Relaxed structures from a DFT study of interstitial O in amorphous In-Ga oxide (In:Ga = 2:1)

They can include metastable forms and reference structures, such as a clean host or a free molecule. Learned potentials proposed many of the starting structures, and made any amorphous part.

A periodic cell (Ga24In48O108), relaxed in r2SCAN:
180
Lattice="13.2072 0 0 0 13.2072 0 0 0 13.2072" pbc="T T T"
O 4.373 12.327 0.075
O 13.015 4.01 0.197
Ga 12.595 7.862 0.238
O 9.983 11.401 0.173
Ga 1.149 0.356 0.337
O 4.954 7.915 0.31
O 12.739 1.371 0.398
O 0.734 9.214 0.366
In 1.775 5.287 0.558
In 5.627 5.94 0.648
In 11.251 12.996 0.614
Ga 11.485 4.857 0.82
O 9.666 1.149 0.965
O 3.921 4.721 0.998
O 6.832 9.927 0.972
O 11.434 9.361 1.127
In 8.102 11.564 1.074
Ga 3.554 11.473 1.445
O 12.038 6.534 1.466
O 1.769 12.11 1.532
In 7.219 3.014 1.553
O 2.245 7.134 1.595
O 5.384 1.913 1.717
O 7.236 5.029 1.652
O 9.2 7.578 1.709
O 1.89 1.512 1.786
In 0.019 10.576 1.821
O 3.56 9.676 1.864
In 13.167 2.696 2.135
In 5.577 8.947 2.223
In 3.496 3.116 2.29
O 11.25 3.903 2.401
O 1.482 4.186 2.364
Ga 9.98 9.152 2.373
O 12.03 12.085 2.374
O 7.177 12.78 2.541
O 9.06 10.642 2.75
O 5.838 6.981 2.892
In 9.976 1.819 2.992
Ga 2.369 0.219 3.102
In 7.983 6.392 3.114
O 3.999 12.297 3.095
Ga 11.587 6.813 3.201
O 11.965 1.456 3.261
O 8.136 2.641 3.284
In 2.412 8.45 3.297
O 0.573 9.378 3.396
In 5.614 0.666 3.451
O 11.046 8.482 3.764
O 3.545 1.54 3.88
O 3.717 4.322 4.036
O 6.037 9.892 4.012
O 10.115 5.966 4.13
In 1.587 5.261 4.228
In 8.173 11.866 4.203
O 12.832 6.112 4.325
O 1.095 12.96 4.344
O 9.729 0.102 4.385
O 8.388 8.023 4.442
In 12.067 12.846 4.351
In 4.942 6.074 4.639
O 2.962 6.873 4.554
In 11.425 4.307 4.656
O 0.136 3.492 4.762
O 7.072 5.309 4.904
O 3.145 9.683 4.917
O 5.98 2.182 4.985
In 4.655 11.16 4.971
In 12.59 9.235 5.111
O 6.296 12.723 5.184
O 9.939 2.983 5.254
In 7.797 3.319 5.316
Ga 7.063 9.014 5.316
Ga 9.882 7.453 5.392
O 11.775 11.063 5.547
In 4.046 2.903 5.575
O 8.149 10.475 5.753
In 1.908 0.308 6.126
O 6.128 7.562 6.1
O 11.965 0.655 6.214
O 0.923 8.231 6.155
In 9.883 1.026 6.317
O 3.666 12.52 6.281
O 2.214 2.317 6.444
O 11.347 8.012 6.372
Ga 6.215 0.883 6.541
Ga 0.748 3.405 6.481
O 4.481 4.892 6.506
O 1.356 5.184 6.475
Ga 2.562 8.966 6.473
Ga 7.259 6.103 6.752
O 5.427 10.271 6.849
O 7.913 1.635 6.88
O 8.986 6.713 6.877
In 13.049 6.841 7.243
O 7.528 4.206 7.342
O 4.977 2.093 7.404
O 11.641 5.291 7.385
In 10.85 10.864 7.434
O 9.335 12.349 7.428
In 7.425 11.287 7.579
In 2.943 5.84 7.654
O 3.561 7.875 7.669
O 2.251 10.298 7.802
O 13.015 2.926 7.968
In 4.13 11.407 8.03
O 6.025 12.851 8.035
O 1.021 13.052 7.953
O 7.552 9.286 8.123
O 12.704 10.042 8.126
In 12.348 0.964 8.224
In 5.524 4.162 8.218
In 5.646 8.45 8.284
O 10.299 1.759 8.366
Ga 0.8 11.237 8.439
O 6.334 6.265 8.46
In 10.142 6.552 8.566
In 8.413 2.826 8.849
Ga 11.815 4.066 8.777
O 1.398 6.678 8.864
O 10.313 9.435 8.927
O 11.563 12.377 9.067
In 4.949 1.111 9.348
O 3.868 4.954 9.278
O 11.999 7.282 9.26
O 10.047 4.378 9.38
O 4.286 9.82 9.534
In 9.643 13.14 9.512
In 2.61 8.524 9.627
O 3.523 12.575 9.65
O 6.251 2.825 9.672
Ga 12.034 9.159 9.69
O 3.12 2.115 9.847
O 8.278 11.529 9.823
In 8.504 9.198 9.949
In 1.788 0.521 10.048
O 0.837 11.79 10.228
O 9.065 7.019 10.271
O 12.967 1.14 10.382
O 8.398 1.304 10.446
O 12.592 4.395 10.441
O 6.467 8.248 10.373
O 0.664 8.821 10.421
In 7.068 6.276 10.537
In 0.213 6.388 10.598
O 7.93 4.351 10.88
Ga 12.202 12.472 10.911
O 5.674 0.05 11
Ga 3.711 5.481 11.018
Ga 7.2 12.21 11.116
O 11.815 10.49 11.167
Ga 9.734 4.329 11.265
O 3.142 7.214 11.261
In 4.306 11.355 11.257
Ga 6.365 3.393 11.481
O 6.228 10.721 11.547
O 10.632 0.082 11.576
Ga 3.098 2.638 11.627
O 5.46 5.141 11.65
In 12.486 2.649 11.825
O 2.441 4.36 11.844
In 0.798 10.396 11.828
O 10.381 2.757 11.91
O 2.073 1.143 12.137
O 11.294 8.052 12.129
O 8.877 9.268 12.053
O 2.859 10.111 12.086
O 4.833 2.475 12.168
Ga 9.095 1.336 12.295
In 6.569 8.872 12.401
Ga 10.627 9.902 12.541
O 0.603 6.652 12.579
O 10.245 5.33 12.739
O 7.325 6.861 12.663
O 13.172 12.2 12.705
O 7.695 13 12.735
O 7.412 2.438 12.793
In 9.375 7.245 12.771
In 5.698 0.757 13.054
In 2.883 8.31 13.196
